Relaxed surfaces of MgPtO4H2 (P21/c)

Miller indices refer to the conventional cell with roughly a = 5.9 Å, b = 4.4 Å, c = 5.8 Å, beta = 116.4°. A slab's termination, or an adsorbate's site, needn't be the most stable one. Unless it was free, the lattice is the bulk crystal's, which may come from another functional.

A (11-1) slab (16 H, 8 Mg, 32 O and 8 Pt atoms), relaxed in r2SCAN:
64
Lattice="6.1564 0 0 -2.9656 6.6213 0 0 0 27.2793" pbc="T T F"
H 4.147 2.814 6.508
H 0.226 4.79 7.246
O 4.509 2.647 7.382
O 1.617 2.651 7.392
O 0.034 4.979 8.175
O 3.084 4.906 8.305
Mg -0.014 2.82 8.566
Pt 3.015 2.905 8.684
Pt 1.607 6.193 8.738
Mg -1.503 6.197 8.78
O -0.069 0.829 9.09
O 3.022 0.895 9.068
O 1.481 3.093 9.998
O 4.61 3.137 10.046
H -0.087 0.989 10.111
H 1.514 4.066 10.249
H -1.574 4.51 10.436
H 3.055 1.098 10.575
O -1.551 5.536 10.702
O 1.564 5.541 10.704
O -0.086 1.153 11.579
O 3.039 1.213 11.594
Mg 1.484 2.481 11.972
Pt 4.574 2.483 11.974
Mg -0.021 5.799 12.027
Pt 3.076 5.781 12.002
O -0.059 3.749 12.373
O 3.063 3.787 12.394
O 1.552 6.004 13.319
H -0.099 3.864 13.388
O -1.579 6.018 13.365
H 4.557 0.38 13.558
H 1.374 0.845 13.722
O 4.544 1.828 13.914
H 3.065 3.983 13.891
O 1.413 1.843 13.961
O -0.097 4.06 14.885
O 3.025 4.097 14.906
Mg 2.986 2.048 15.253
Pt -0.111 2.065 15.277
Pt -1.608 5.363 15.305
Mg 1.481 5.366 15.307
O 2.892 0.012 15.686
O 6.017 0.072 15.7
O 1.402 2.306 16.575
O 4.517 2.31 16.578
H 2.876 0.127 16.704
H 4.539 3.336 16.843
H 1.452 3.781 17.03
H 6.019 0.237 17.168
O -1.644 4.709 17.234
O 1.485 4.754 17.282
O 2.909 0.331 18.212
O -0.156 0.397 18.189
Mg 4.469 1.649 18.499
Pt 1.359 1.653 18.541
Pt -0.049 4.942 18.596
Mg 2.98 5.027 18.713
O -0.118 2.941 18.974
O 2.932 2.867 19.105
O -1.544 5.199 19.897
O 1.349 5.196 19.887
H 2.739 3.057 20.033
H -1.182 5.033 20.771

A (111) slab (20 H, 10 Mg, 40 O and 10 Pt atoms), relaxed in r2SCAN:
80
Lattice="7.2551 0 0 0.543 7.3299 0 0 0 25.6655" pbc="T T F"
H 4.193 1.037 6.901
O 4.251 1.997 6.962
O 5.656 4.379 7.161
O 1.656 0.615 7.319
O 0.942 5.426 7.345
H 4.716 4.361 7.452
H 0.69 0.636 7.615
Mg 2.546 2.36 7.846
Mg 5.946 2.42 7.844
H 0.758 4.067 7.921
Pt 2.689 6.109 7.945
Pt 6.379 6.08 7.912
O 4.557 6.837 8.333
O 6.573 0.57 8.383
O 0.626 3.151 8.386
O 3.274 4.244 8.416
O 2.962 1.976 9.781
O 5.573 3.003 9.77
O 6.859 5.596 9.751
O 2.289 6.63 9.787
Mg 7.133 0.15 10.237
Mg 3.561 0.084 10.273
H 2.068 1.955 10.274
Pt 3.768 3.73 10.324
Pt 7.397 3.72 10.288
H 2.124 5.675 10.268
H 5.471 5.505 10.449
H 5.418 1.699 10.489
O 0.732 1.894 10.923
O 1.956 4.466 10.877
O 4.582 5.491 10.915
O 5.31 0.8 10.965
O 6.876 4.25 12.177
O 0.869 6.905 12.201
O 2.948 0.576 12.266
O 4.174 3.185 12.258
H 6.745 3.344 12.654
H 7.222 6.876 12.686
Pt 1.134 1.322 12.833
Pt 4.761 1.322 12.833
Mg 1.405 4.987 12.833
Mg 5.033 4.987 12.833
H 2.844 3.099 12.979
H 3.321 6.63 13.012
O 6.575 2.068 13.399
O 5.892 6.789 13.408
O 1.942 3.07 13.465
O 3.189 5.724 13.489
O 1.536 0.75 14.742
O 4.213 1.844 14.7
O 5.484 4.483 14.75
O 0.855 5.508 14.789
H 4.105 0.945 15.177
H 4.594 4.469 15.217
Pt 6.298 6.244 15.342
H 0.199 0.69 15.392
Mg 2.39 2.494 15.428
Mg 5.962 2.56 15.392
H 0.687 4.299 15.397
Pt 2.669 6.254 15.377
O 6.56 0.668 15.885
O 0.522 3.344 15.879
O 3.207 4.379 15.915
O 4.493 6.971 15.895
O 2.95 2.074 17.282
O 5.509 3.138 17.332
O 6.792 5.73 17.25
O 2.185 6.823 17.28
Pt 7.377 3.865 17.721
H 2.053 5.907 17.745
Mg 3.577 0.224 17.821
Mg 6.977 0.284 17.819
Pt 3.687 3.894 17.753
H 1.578 2.008 18.05
H 5.35 5.613 18.214
O 0.611 2.029 18.346
O 1.868 4.548 18.32
O 4.41 5.595 18.504
O 5.272 0.647 18.703
H 5.33 1.608 18.764

A (10-1) slab (12 H, 6 Mg, 24 O and 6 Pt atoms), relaxed in r2SCAN:
48
Lattice="4.3771 0 0 0 6.1564 0 0 0 28.1739" pbc="T T F"
O 3.175 0.082 7.108
O 3.25 3.09 7.14
H 4.094 0.101 7.452
H 4.169 3.068 7.52
Mg 2.253 4.673 7.944
Pt 2.218 1.619 8.003
O 1.091 3.165 8.538
O 1.036 0.091 8.599
O 3.239 1.595 9.68
O 3.293 4.751 9.677
Mg 0.085 3.214 10.27
H 2.453 4.779 10.267
Pt 0.037 0.103 10.355
H 1.972 1.613 10.526
O 1.131 1.65 11.08
O 1.214 4.779 11.088
O 3.402 0.138 12.134
O 3.345 3.26 12.109
H 4.188 3.286 12.684
Pt 2.234 4.787 12.849
Mg 2.232 1.715 12.85
H 0.273 0.128 12.972
O 1.116 0.158 13.557
O 1.056 3.284 13.561
O 3.305 1.776 14.617
O 3.245 4.806 14.613
H 2.462 1.805 15.202
Mg 0.043 0.219 15.324
Pt 0.046 3.303 15.325
H 2 4.803 15.49
O 1.213 1.795 16.04
O 1.157 4.829 16.065
O 3.32 0.283 17.093
O 3.403 3.31 17.086
H 4.161 0.32 17.648
Pt 2.225 1.83 17.819
H 0.264 3.31 17.907
Mg 2.273 4.876 17.904
O 1.051 0.338 18.494
O 1.105 3.338 18.497
O 3.225 1.842 19.575
O 3.279 4.924 19.636
Pt 0.029 0.314 20.171
Mg 0.065 3.417 20.23
H 1.905 1.833 20.722
H 1.98 5.021 20.654
O 1.061 4.999 21.034
O 0.986 1.852 21.066

A (100) slab (8 H, 4 Mg, 16 O and 4 Pt atoms), relaxed in r2SCAN:
32
Lattice="4.3771 0 0 0 5.7859 0 0 0 24.8924" pbc="T T F"
H 1.523 3.181 7.736
O 1.544 4.153 7.805
O 0.795 1.186 8.015
Mg 4.217 4.963 8
H 1.727 0.953 8.271
O 3.516 3.242 8.95
O 2.99 0.265 8.961
Pt 4.289 1.575 9.788
Pt 2.13 4.413 9.791
O 1.147 2.887 10.7
O 0.824 5.76 10.685
H 2.341 2.219 11.158
H 4.008 5.106 11.165
O 3.2 1.751 11.501
O 3.139 4.631 11.515
Mg 2.07 0.276 12.428
Mg 4.259 3.142 12.465
O 1.011 1.667 13.391
O 0.95 4.573 13.378
H 0.153 1.199 13.734
H 1.82 4.098 13.727
O 3.336 0.531 14.192
O 3.013 3.444 14.208
Pt 2.101 1.842 15.104
Pt 4.319 4.791 15.102
O 1.328 0.176 15.942
O 0.801 3.153 15.932
H 3.916 2.465 16.622
O 2.984 2.232 16.877
Mg 2.028 4.24 16.892
O 3.732 5.05 17.088
H 3.712 0.237 17.156

A (010) slab (12 H, 6 Mg, 24 O and 6 Pt atoms), relaxed in r2SCAN:
48
Lattice="5.7859 0 0 -2.6305 5.2862 0 0 0 29.186" pbc="T T F"
H 1.58 3.957 7.086
O 0.856 1.364 7.863
O 1.857 4.114 7.991
Mg 3.167 5.21 9.056
Pt 1.483 2.507 9.172
H 3.701 1.405 9.374
O 4.296 1.066 10.067
O 0.139 3.624 10.187
O 1.323 0.859 10.318
O 2.955 3.597 10.293
H 0.859 1.21 11.161
Mg 2.92 0.04 11.309
Pt -1.286 2.707 11.293
H 2.271 4.034 11.518
O 0.184 1.766 12.346
O -1.108 4.339 12.448
O 1.79 4.369 12.376
O 3.097 1.769 12.456
H -0.627 4.003 13.293
Mg 0.019 0.038 13.507
Pt 1.599 2.687 13.489
H 3.836 1.345 13.727
O 0.101 3.605 14.522
O 1.417 1.015 14.616
O 4.31 1.015 14.57
O 2.994 3.605 14.664
H 0.943 1.345 15.459
Mg 2.912 0.038 15.679
Pt -1.294 2.687 15.697
H 2.266 4.003 15.893
O 0.205 1.769 16.73
O 1.785 4.339 16.738
O 3.077 1.766 16.84
O -1.103 4.369 16.81
H -0.622 4.034 17.668
Mg 0.027 0.04 17.877
Pt 1.607 2.707 17.893
H 3.752 1.21 18.025
O 4.216 0.859 18.868
O 0.062 3.597 18.893
O 3.032 3.624 18.999
O 1.403 1.066 19.119
H 0.808 1.405 19.812
Pt 4.376 2.507 20.014
Mg 0.274 5.21 20.13
O -1.036 4.114 21.195
O 3.749 1.364 21.323
H -1.313 3.957 22.1

A (011) slab (16 H, 8 Mg, 32 O and 8 Pt atoms), relaxed in r2SCAN with the first 32 atoms held:
64
Lattice="5.9045 0 0 2.5776 6.7817 0 0 0 29.24" pbc="T T F"
H 6.655 5.85 11.4
H 5.366 2.752 11.747
O 4.78 0.219 12.05
O 1.796 0.312 12.109
Mg 3.327 1.694 12.344
Mg 4.616 5.085 12.344
O 4.858 3.075 12.579
O 1.873 3.168 12.638
H 1.288 0.635 12.941
H 2.576 4.319 13.288
O 3.085 5.086 13.745
O 6.069 5.128 13.847
Pt 6.279 3.106 14.016
Pt 7.568 6.497 14.016
O 0.585 1.084 14.184
O 3.569 1.127 14.286
H 4.077 1.893 14.743
H 5.366 5.577 15.09
O 4.78 3.044 15.393
O 1.796 3.138 15.452
Mg 2.038 1.128 15.687
Mg 3.327 4.519 15.687
O 4.858 5.9 15.922
O 7.778 5.993 15.981
H 7.192 3.46 16.284
H 5.903 0.363 16.631
O 0.507 1.129 17.088
O 3.492 1.172 17.19
Pt 4.99 2.54 17.359
Pt 6.279 5.931 17.359
O 6.489 3.909 17.528
O 3.569 3.952 17.629
H 4.788 4.097 7.353
O 4.753 4.13 8.312
H 2.532 4.51 8.574
O 1.625 4.219 8.77
Mg 5.966 5.645 9.068
O 4.825 0.366 9.249
Mg 4.646 2.383 9.24
O 1.866 0.267 9.319
H 2.351 1.078 9.643
O 3.126 2.345 10.434
O 6.177 2.295 10.505
Pt 0.36 0.265 10.644
Pt 1.716 3.69 10.699
O 3.107 5.078 10.906
O 6.138 5.078 10.973
H 4.07 4.711 18.055
H 2.674 1.646 18.364
O 4.783 5.932 18.718
O 7.676 5.949 18.83
Mg 0.72 0.559 19.054
O 2.155 1.953 19.196
Mg 2.039 3.937 19.156
O 5.276 2.069 19.296
H 7.201 6.179 19.656
H 5.999 3.187 20.184
Pt 3.761 1.751 20.537
O 3.608 3.778 20.54
O 6.44 3.995 20.551
Pt 4.923 5.258 20.62
O 3.368 6.539 20.884
O 6.119 6.769 21.145
H 0.931 0.217 21.715

A (21-2) slab (20 H, 10 Mg, 40 O and 10 Pt atoms), relaxed in r2SCAN with the first 32 atoms held:
80
Lattice="6.1564 0 0 -2.9656 10.0657 0 0 0 26.1068" pbc="T T F"
H -0.098 6.251 11.043
Pt -0.113 1.355 11.262
Mg 2.966 1.355 11.262
H 3.063 6.524 11.481
O 4.539 4.492 12.218
H 4.546 3 12.337
H 1.385 3.516 12.347
O 1.416 4.539 12.255
Pt -1.595 8.291 12.342
Mg 1.483 8.291 12.342
O -0.067 9.612 12.278
O 3.056 9.668 12.299
O 4.515 1.978 12.429
O -0.091 6.914 12.385
O 3.033 6.97 12.406
O 1.392 2.024 12.466
H -0.098 10.058 13.203
Pt -0.113 5.162 13.422
Mg 2.966 5.162 13.422
H 6.029 0.265 13.641
O 2.898 3.353 14.439
O -1.617 8.299 14.379
O 1.416 8.345 14.415
O 2.875 0.655 14.545
Pt 1.37 2.032 14.502
Mg 4.448 2.032 14.502
O -0.135 3.409 14.459
H -1.61 6.807 14.497
H 1.385 7.323 14.507
O -0.158 0.711 14.566
O -1.641 5.784 14.589
O 1.392 5.831 14.626
H 4.153 6.622 7.101
H 0.252 8.739 7.125
O 3.09 1.749 7.872
O -0.055 1.772 7.863
O 0.062 9.217 7.943
O -1.626 6.785 7.971
O 1.659 6.821 7.975
O 3.154 9.227 8.047
Mg 1.498 0.536 8.135
Pt 4.632 0.467 8.093
H -0.117 2.402 8.623
H 3.124 2.395 8.622
Mg 0.015 7.396 9.016
Pt 3.052 7.518 9.097
O 1.401 0.649 10.138
O 4.541 0.648 10.109
O 2.993 3.171 10.147
O -0.134 3.095 10.187
Mg 1.469 4.463 10.216
O -0.08 5.739 10.155
O 3.008 5.804 10.166
H 1.547 9.152 10.19
H -1.589 9.663 10.244
Pt 4.502 4.439 10.254
O -1.537 8.232 10.298
O 1.519 8.157 10.268
H 2.868 3.79 15.341
Pt -0.123 8.969 15.594
Mg 2.973 9.024 15.609
H -0.205 4.073 15.852
O 1.427 2.158 16.521
O 4.521 2.177 16.531
Mg -1.726 5.892 16.597
O 2.833 4.571 16.728
Pt 1.286 5.877 16.679
O -0.185 7.227 16.654
H 1.427 0.47 16.816
H 4.314 0.514 16.785
O -0.228 4.565 16.754
O 2.871 7.196 16.773
O -1.621 9.552 16.777
O 1.373 9.586 16.777
H 2.733 7.719 17.576
Pt 3.042 2.828 17.667
Mg -0.155 2.761 17.768
O 1.44 3.315 18.876
O 4.327 2.719 18.991
H 1.682 3.173 19.794

A (12-1) slab (24 H, 12 Mg, 48 O and 12 Pt atoms), relaxed in r2SCAN with the first 48 atoms held:
96
Lattice="6.1564 0 0 0.2253 10.8576 0 0 0 28.9259" pbc="T T F"
O 1.573 3.711 11.645
O 4.606 3.726 11.702
H 3.093 5.824 11.752
Mg 1.483 0.374 12.009
Pt 4.561 0.374 12.009
H 6.254 5.781 12.266
O 4.741 7.879 12.316
O 1.617 7.894 12.373
O 6.089 1.472 12.747
O 3.056 1.504 12.796
H 4.771 8.754 12.852
Pt 3.078 3.529 13.01
Mg 6.156 3.529 13.01
O 3.1 5.555 13.225
H 1.61 9.162 13.169
O 6.224 5.587 13.274
O 4.764 10.022 13.648
O 1.641 10.037 13.705
H 6.059 1.277 13.755
Pt 1.595 6.685 14.012
Mg 4.674 6.685 14.012
H 3.063 1.235 14.269
O 1.55 3.332 14.319
O 4.583 3.347 14.376
O 3.124 7.783 14.75
O 6.247 7.815 14.799
H 1.58 4.207 14.855
Mg 3.191 9.84 15.013
Pt 6.269 9.84 15.013
O 6.066 1.008 15.227
H 4.576 4.616 15.171
O 3.033 1.04 15.277
O 1.573 5.476 15.651
O 4.606 5.491 15.708
H 3.093 7.588 15.757
Mg 1.483 2.138 16.015
Pt 4.561 2.138 16.015
H 6.254 7.546 16.272
O 4.741 9.643 16.321
O 1.617 9.658 16.379
O 6.089 3.236 16.752
O 3.056 3.268 16.802
H 4.771 10.518 16.858
Pt 3.078 5.294 17.016
Mg 6.156 5.294 17.016
H 1.385 0.069 17.174
O 3.1 7.319 17.23
O 6.224 7.351 17.28
H 4.323 1.676 6.872
O 1.713 1.643 7.789
O 4.623 1.568 7.777
H 0.309 4.093 8.113
O 3.098 4.55 8.768
Mg 0.05 1.773 8.944
H 1.242 8.601 8.88
Pt 3.071 1.538 9.044
O 0.163 3.931 9.055
O 4.876 8.105 9.677
O 1.597 8.265 9.707
Mg 4.749 5.089 9.926
Pt 1.76 4.96 9.989
O 1.503 1.528 10.343
O 4.599 1.453 10.309
H 3.278 10.43 10.28
H 1.571 2.413 10.826
O 0.147 6.018 10.815
O 3.198 6.042 10.774
Mg 3.228 8.069 10.873
Pt 6.243 8.07 11.005
H 4.58 2.874 11.188
O 3.275 10.135 11.217
O 6.274 10.068 11.258
O 4.494 0.907 17.646
O 1.431 0.927 17.709
H 6.051 3.022 17.78
Mg 4.673 8.457 17.956
Pt 1.556 8.457 18.06
H 2.926 2.946 18.191
O 4.599 5.072 18.34
O 1.576 5.147 18.403
H 1.588 6.025 18.823
O 6.235 9.538 18.825
O 3.142 9.44 18.924
Pt 6.052 0.715 19.018
Mg 2.916 0.769 19.158
O 6.008 2.744 19.169
O 2.861 2.777 19.201
Pt 4.359 3.863 19.941
H 3.041 9.324 19.877
Mg 1.374 3.786 20.104
O 4.544 0.483 20.31
O 1.267 0.61 20.341
O 5.945 4.809 20.807
H 4.899 0.598 21.196
O 3.053 4.369 21.159
H 5.685 5.186 21.651

A (12-1) slab (24 H, 12 Mg, 48 O and 12 Pt atoms), relaxed in r2SCAN with the first 48 atoms held:
96
Lattice="6.1564 0 0 0.2253 10.8576 0 0 0 28.9259" pbc="T T F"
O 1.573 3.711 11.645
O 4.606 3.726 11.702
H 3.093 5.824 11.752
Mg 1.483 0.374 12.009
Pt 4.561 0.374 12.009
H 6.254 5.781 12.266
O 4.741 7.879 12.316
O 1.617 7.894 12.373
O 6.089 1.472 12.747
O 3.056 1.504 12.796
H 4.771 8.754 12.852
Pt 3.078 3.529 13.01
Mg 6.156 3.529 13.01
O 3.1 5.555 13.225
H 1.61 9.162 13.169
O 6.224 5.587 13.274
O 4.764 10.022 13.648
O 1.641 10.037 13.705
H 6.059 1.277 13.755
Pt 1.595 6.685 14.012
Mg 4.674 6.685 14.012
H 3.063 1.235 14.269
O 1.55 3.332 14.319
O 4.583 3.347 14.376
O 3.124 7.783 14.75
O 6.247 7.815 14.799
H 1.58 4.207 14.855
Mg 3.191 9.84 15.013
Pt 6.269 9.84 15.013
O 6.066 1.008 15.227
H 4.576 4.616 15.171
O 3.033 1.04 15.277
O 1.573 5.476 15.651
O 4.606 5.491 15.708
H 3.093 7.588 15.757
Mg 1.483 2.138 16.015
Pt 4.561 2.138 16.015
H 6.254 7.546 16.272
O 4.741 9.643 16.321
O 1.617 9.658 16.379
O 6.089 3.236 16.752
O 3.056 3.268 16.802
H 4.771 10.518 16.858
Pt 3.078 5.294 17.016
Mg 6.156 5.294 17.016
H 1.385 0.069 17.174
O 3.1 7.319 17.23
O 6.224 7.351 17.28
H 4.324 1.671 6.87
O 1.713 1.645 7.789
O 4.623 1.573 7.776
H 0.307 4.093 8.116
O 3.098 4.549 8.77
Mg 0.05 1.773 8.943
H 1.248 8.608 8.882
Pt 3.071 1.54 9.044
O 0.162 3.93 9.058
O 4.878 8.107 9.678
O 1.598 8.263 9.708
Mg 4.748 5.085 9.932
Pt 1.759 4.961 9.99
O 1.504 1.529 10.342
O 4.602 1.455 10.308
H 3.277 10.434 10.279
H 1.571 2.414 10.824
O 0.146 6.018 10.817
O 3.198 6.044 10.775
Mg 3.228 8.07 10.874
Pt 6.243 8.07 11.006
H 4.58 2.874 11.186
O 3.275 10.136 11.215
O 6.274 10.068 11.256
O 4.495 0.91 17.647
O 1.434 0.928 17.709
H 6.051 3.023 17.78
Mg 4.679 8.463 17.957
Pt 1.56 8.448 18.065
H 2.929 2.945 18.188
O 4.596 5.075 18.343
O 1.576 5.148 18.404
H 1.585 6.028 18.82
O 6.234 9.543 18.821
O 3.143 9.435 18.931
Pt 6.054 0.721 19.014
Mg 2.919 0.766 19.159
O 2.867 2.778 19.199
O 6.008 2.751 19.171
Pt 4.363 3.866 19.938
H 3.041 9.311 19.884
Mg 1.377 3.788 20.102
O 4.548 0.508 20.312
O 1.268 0.62 20.34
O 5.947 4.811 20.807
H 4.924 0.522 21.195
O 3.055 4.375 21.153
H 5.683 5.187 21.649

A (22-1) slab (24 H, 12 Mg, 48 O and 12 Pt atoms), relaxed in r2SCAN with the first 39 atoms held:
96
Lattice="7.35 0 0 -0.6019 10.3696 0 0 0 26.0589" pbc="T T F"
O 2.865 8.868 10.93
Pt 1.27 2.782 10.983
Mg 4.945 2.782 10.983
O 6.424 7.064 11.035
O 6.813 1.849 11.102
H 0.231 9.373 11.187
H 3.776 9.175 11.292
O 1.802 6.312 11.771
O 5.079 9.659 11.849
O 2.14 1.165 11.873
Mg -0.066 5.412 11.861
Pt 3.609 5.412 11.861
O 5.416 4.511 11.951
H 3.442 1.649 12.43
H 6.987 1.451 12.535
O 0.405 8.974 12.62
O 0.794 3.759 12.687
Mg 2.273 8.042 12.739
Pt 5.948 8.042 12.739
O 4.353 1.955 12.792
H 5.511 4.264 12.943
O 4.141 7.11 12.859
H 1.705 4.065 13.049
O 7.081 1.203 13.527
Pt 1.538 0.303 13.618
Mg 5.213 0.303 13.618
O 3.008 4.55 13.606
O 6.817 6.425 13.629
O 2.744 9.772 13.708
H 0.77 6.91 14.186
H 4.314 6.711 14.292
O 5.684 3.865 14.376
O 5.472 9.02 14.443
Mg 0.202 2.933 14.496
Pt 3.877 2.933 14.496
O 1.681 7.216 14.548
O 2.07 2.001 14.615
H 2.838 9.524 14.7
H 6.382 9.326 14.805
H 3.323 7.185 6.834
H 6.52 6.444 7.38
O 3.992 7.002 7.5
O 6.487 6.237 8.323
O 2.544 9.502 8.287
Mg 4.584 5.282 8.517
O 2.733 4.475 8.567
H 2.038 2.471 8.654
Pt 1.034 5.424 8.708
O 1.527 7.29 8.758
O 5.218 3.495 9.021
H 6.182 3.462 8.995
H 4.554 1.548 9.112
O 5.201 8.869 9.123
Pt 3.4 8.001 9.153
O 1.682 1.816 9.271
Mg -0.372 7.959 9.289
H 2.917 4.11 9.501
Mg 2.605 0.146 9.939
O 4.486 1.06 9.955
O 0.297 4.201 10.019
Pt 6.295 0.142 10.125
O 4.247 6.327 10.163
O 0.146 9.637 10.2
H 5.467 6.749 10.662
O 3.07 3.694 10.91
H 1.798 6.644 10.854
O 4.741 1.328 15.344
O 4.397 6.46 15.279
Pt 6.249 5.556 15.371
O 0.323 9.805 15.374
O 0.659 4.645 15.457
Mg 2.495 5.539 15.469
H 5.967 1.695 15.886
H 2.19 1.531 15.983
O 3.014 9.08 16.146
O 3.41 3.904 16.169
Mg 4.866 8.139 16.199
O 6.913 1.953 16.273
O 6.755 7.265 16.327
Pt 1.214 8.126 16.266
H 4.726 4.348 16.755
O 2.302 1.266 16.984
Pt 4.1 0.422 17.121
H 0.835 4.306 17.085
O 5.656 4.636 17.087
O 2.085 6.683 17.125
Mg 0.512 0.321 17.256
O 5.275 9.768 17.383
Mg 2.75 3.013 17.745
Pt 6.46 2.873 17.931
O 0.911 3.773 17.934
O 0.81 9.058 17.992
O 4.595 2.117 18.121
H 5.385 9.775 18.344
H 0.708 8.368 18.653
O 7.242 1.396 18.836

A (20-1) slab (16 H, 8 Mg, 32 O and 8 Pt atoms), relaxed in r2SCAN:
64
Lattice="4.3771 0 0 0 10.3871 0 0 0 25.9215" pbc="T T F"
H 1.17 8.365 6.826
O 1.284 8.972 7.559
O 3.457 1.68 7.825
O 1.01 3.531 7.78
O 3.217 6.714 7.849
Mg 0.09 10.378 8.019
Pt 2.105 5.025 8.062
H 2.557 1.532 8.216
H 4.125 6.541 8.184
O 1.076 6.269 9.097
Mg 2.195 7.954 9.108
O 1.287 1.058 9.192
Pt 0.071 2.657 9.269
O 3.322 4.313 9.423
O 3.373 9.579 9.445
H 4.209 9.292 9.991
H 2.002 3.899 10.199
O 1.144 3.694 10.67
Mg 0.082 5.47 10.725
O 1.066 8.928 10.655
Pt 2.248 0.204 10.767
O 3.317 7.139 10.835
O 3.419 1.855 10.855
H 2.475 6.892 11.347
H 0.281 1.467 11.582
O 1.128 1.214 12.108
O 1.232 6.452 12.132
Mg 2.249 2.913 12.245
Pt 0.05 8.104 12.226
O 3.352 4.634 12.318
O 3.247 9.765 12.324
H 4.195 4.384 12.839
H 2.006 9.345 13.082
O 1.059 3.964 13.597
O 1.163 9.095 13.604
Mg 0.061 0.429 13.676
Pt 2.238 5.626 13.695
O 3.317 2.128 13.813
O 3.421 7.277 13.79
H 2.47 1.875 14.34
H 0.287 6.838 14.574
O 1.231 1.487 15.067
O 1.129 6.59 15.086
Pt 0.059 3.138 15.154
Mg 2.271 8.259 15.196
O 3.255 4.802 15.266
O 3.333 10.035 15.251
H 4.19 9.83 15.723
H 2.021 4.437 15.931
O 1.185 4.15 16.476
O 1.133 9.417 16.499
Pt 2.26 0.685 16.652
O 3.476 2.284 16.73
Mg 0.006 5.775 16.814
O 3.264 7.46 16.825
H 0.368 1.81 17.705
H 1.936 7.188 17.737
Mg 2.279 3.351 17.902
Pt 4.294 8.704 17.859
O 1.269 1.662 18.097
O 1.029 7.015 18.073
O 3.199 10.198 18.142
O 3.472 4.757 18.363
H 3.359 5.364 19.095

A (12-2) slab (24 H, 12 Mg, 48 O and 12 Pt atoms), relaxed in r2SCAN with the first 41 atoms held:
96
Lattice="7.2551 0 0 0.4187 10.5772 0 0 0 26.1703" pbc="T T F"
O 4.728 3.383 10.956
H 6.084 6.395 11.005
H 2.731 6.384 11.367
O 7.535 9.402 11.625
O 7.354 4.112 11.662
O 3.628 6.047 11.736
Mg 2.073 10.368 11.699
Mg 5.7 10.368 11.699
O 3.447 0.757 11.774
H 0.996 3.775 12.032
H 4.898 3.764 12.394
O 6.254 6.776 12.443
O 6.143 1.484 12.573
O 2.322 3.334 12.57
Pt 0.815 7.698 12.572
Pt 4.442 7.698 12.572
H 3.568 1.054 12.75
O 2.63 8.619 12.701
H 0.214 1.043 13.111
O 5.019 4.061 13.369
Mg 3.184 5.027 13.444
Mg 6.811 5.027 13.444
O 5.257 9.348 13.407
O 1.111 0.706 13.481
O 1.349 5.994 13.519
H 6.153 9.011 13.777
H 2.8 9.001 14.138
O 3.738 1.436 14.187
Pt 1.926 2.357 14.316
Pt 5.553 2.357 14.316
O 4.046 6.72 14.318
O 7.479 8.571 14.315
O 7.369 3.278 14.445
H 1.47 6.29 14.494
H 5.371 6.279 14.856
O 2.921 9.297 15.114
O 2.74 4.007 15.151
O 6.268 5.942 15.226
Mg 1.086 10.264 15.189
Mg 4.714 10.264 15.189
O 6.087 0.653 15.263
H 3.057 8.205 7.083
H 1.389 6.032 7.387
O 2.266 8.679 7.375
O 0.809 0.689 7.782
H 0.718 1.612 8.061
O 4.996 9.529 8.07
O 0.98 6.168 8.245
Mg 3.001 10.461 8.236
Mg 6.811 10.471 8.411
H 2.346 3.708 8.863
O 3.646 6.904 8.936
O 3.418 1.573 9.093
O 6.911 3.333 9.142
Pt 1.82 7.762 9.109
Pt 5.395 7.915 9.126
O 7.273 8.709 9.199
H 4.369 1.325 9.336
O 2.437 4.107 9.742
Mg 0.455 5.066 9.854
O 2.607 9.427 9.946
O 5.742 0.827 9.993
Mg 4.205 5.168 10.003
O 5.946 6.127 10.025
H 3.489 9.117 10.292
H 7.44 9.12 10.645
O 1.081 1.536 10.76
Pt 2.893 2.431 10.831
Pt 6.555 2.453 10.795
O 1.401 6.769 10.837
O 4.871 8.654 10.864
H 3.638 3.696 15.494
H 0.215 3.832 15.896
O 1.586 1.326 16.011
O 1.639 6.701 15.988
O 5.024 3.305 16.052
Pt 3.468 7.628 16.065
Pt 7.063 7.59 16.092
H 6.111 0.897 16.216
O 5.269 8.511 16.178
H 2.906 0.808 16.733
O 0.346 4.122 16.873
Mg 2.152 4.918 16.901
O 0.622 9.236 16.902
O 3.833 0.601 17.015
Mg 5.832 5.073 17.067
O 3.903 5.953 17.177
Pt 0.778 2.207 17.589
H 7.314 9.482 17.645
Pt 4.459 2.341 17.701
O 6.747 6.687 17.752
O 2.602 3.089 17.856
O 6.285 1.558 17.969
H 4.079 6.271 18.073
O 5.109 4.029 18.63
H 5.703 3.742 19.33

A (100) slab (8 H, 4 Mg, 16 O and 4 Pt atoms), relaxed in r2SCAN with the first 12 atoms held:
32
Lattice="4.3771 0 0 0 5.7859 0 0 0 24.4679" pbc="T T F"
Mg 2.189 0.262 10.728
Mg 0 3.155 10.728
O 1.071 1.664 11.696
O 1.118 4.557 11.696
H 0.227 1.178 12.022
H 1.962 4.071 12.022
O 3.365 0.453 12.446
O 3.201 3.346 12.446
Pt 2.189 1.84 13.371
Pt 0 4.733 13.371
O 1.176 0.334 14.296
O 1.012 3.227 14.296
O 3.171 0.175 7.217
O 3.395 3.068 7.217
Pt 4.242 1.525 8.1
Pt 2.324 4.417 8.1
O 0.98 0.008 8.996
O 1.208 2.901 8.996
H 2.022 2.354 9.316
H 0.167 5.247 9.316
O 3.29 1.74 9.793
O 3.276 4.633 9.793
H 4.102 2.508 14.768
H 2.464 5.4 14.768
O 3.276 2.015 15.088
O 3.29 4.908 15.088
Mg 0.159 0.536 16.002
Mg 2.03 3.429 16.002
O 1.007 2.03 17.009
O 1.182 4.923 17.009
H 1.448 1.571 17.728
H 0.741 4.464 17.728
